Relaxed structures: In0.6875Al0.0625Ga0.25As/In0.5Al0.0625Ga0.4375As on InP(001)

Each layer is strained to the substrate's lattice, and an alloy is one quasirandom cell.

A superlattice of the two layers (Al3As48Ga14In31), relaxed in r2SCAN:
96
Lattice="8.3226 0 0 0 8.3226 0 0 0 35.6038" pbc="T T T"
Ga 0.024 4.182 0.751
Al 4.141 4.181 0.764
In 0.024 8.297 0.77
In 4.14 8.293 0.819
As 2.081 4.179 2.13
As 6.245 4.194 2.07
As 6.257 8.301 2.323
As 2.067 8.304 2.381
In 6.248 2.167 3.735
In 2.077 2.161 3.789
In 6.249 6.16 3.794
In 2.076 6.157 3.851
As 4.179 2.188 5.326
As 8.308 2.189 5.333
As 4.19 6.135 5.391
As 8.296 6.134 5.4
In 4.191 0.025 6.811
In 8.295 0.026 6.813
Ga 4.186 4.135 6.796
Ga 8.301 4.134 6.801
As 2.081 4.151 8.099
As 6.244 4.07 8.195
As 2.081 8.319 8.326
As 6.244 0.104 8.423
In 2.079 2.151 9.768
Ga 6.245 2.161 9.762
In 2.078 6.159 9.767
In 6.244 6.176 9.764
As 4.263 2.206 11.216
As 8.224 2.191 11.231
As 4.165 6.131 11.321
As 8.318 6.142 11.334
In 4.187 0.035 12.691
In 8.293 0.033 12.74
Al 4.185 4.139 12.717
Ga 8.294 4.138 12.724
As 2.084 4.124 14.032
As 6.234 4.142 14.101
As 2.101 0.022 14.236
As 6.216 0.018 14.305
In 2.098 2.14 15.736
In 2.098 6.173 15.674
In 6.221 6.178 15.738
In 6.217 2.145 15.799
As 0.017 6.216 17.231
As 0.023 2.099 17.294
As 4.14 6.132 17.31
As 4.128 2.193 17.376
In 0.027 4.181 18.839
Ga 4.134 4.189 18.795
In 0.032 8.294 18.795
In 4.135 8.299 18.791
As 6.124 4.168 20.212
As 6.244 0.001 20.312
As 2.199 4.25 20.309
As 2.086 8.223 20.409
In 2.12 2.107 21.823
In 6.195 2.119 21.819
Ga 2.124 6.203 21.8
In 6.205 6.212 21.82
As 0.112 6.135 23.208
As 8.319 2.188 23.325
As 4.053 6.241 23.325
As 4.157 2.074 23.444
Ga 0.038 4.197 24.705
Ga 4.13 4.191 24.721
In 0.031 8.289 24.712
Ga 4.12 8.286 24.732
As 6.246 4.27 26.014
As 2.084 4.164 26.12
As 6.133 8.217 26.116
As 2.182 0.004 26.22
Ga 2.12 2.115 27.526
In 6.207 2.114 27.517
Ga 2.115 6.216 27.511
Al 6.208 6.212 27.502
As 8.32 6.252 28.78
As 0.11 2.066 28.903
As 4.16 6.14 28.905
As 4.052 2.181 29.027
In 0.035 4.201 30.384
Ga 4.114 4.204 30.414
In 0.047 8.276 30.429
In 4.122 8.282 30.434
As 6.146 4.165 31.777
As 6.248 0.004 31.933
As 2.166 4.273 31.909
As 2.082 8.202 32.063
In 2.101 2.125 33.415
In 6.219 2.139 33.416
In 6.224 6.19 33.413
Ga 2.102 6.183 33.451
As 0.09 6.134 34.869
As 4.073 6.148 34.912
As 0.002 2.181 34.955
As 4.158 2.165 35.004
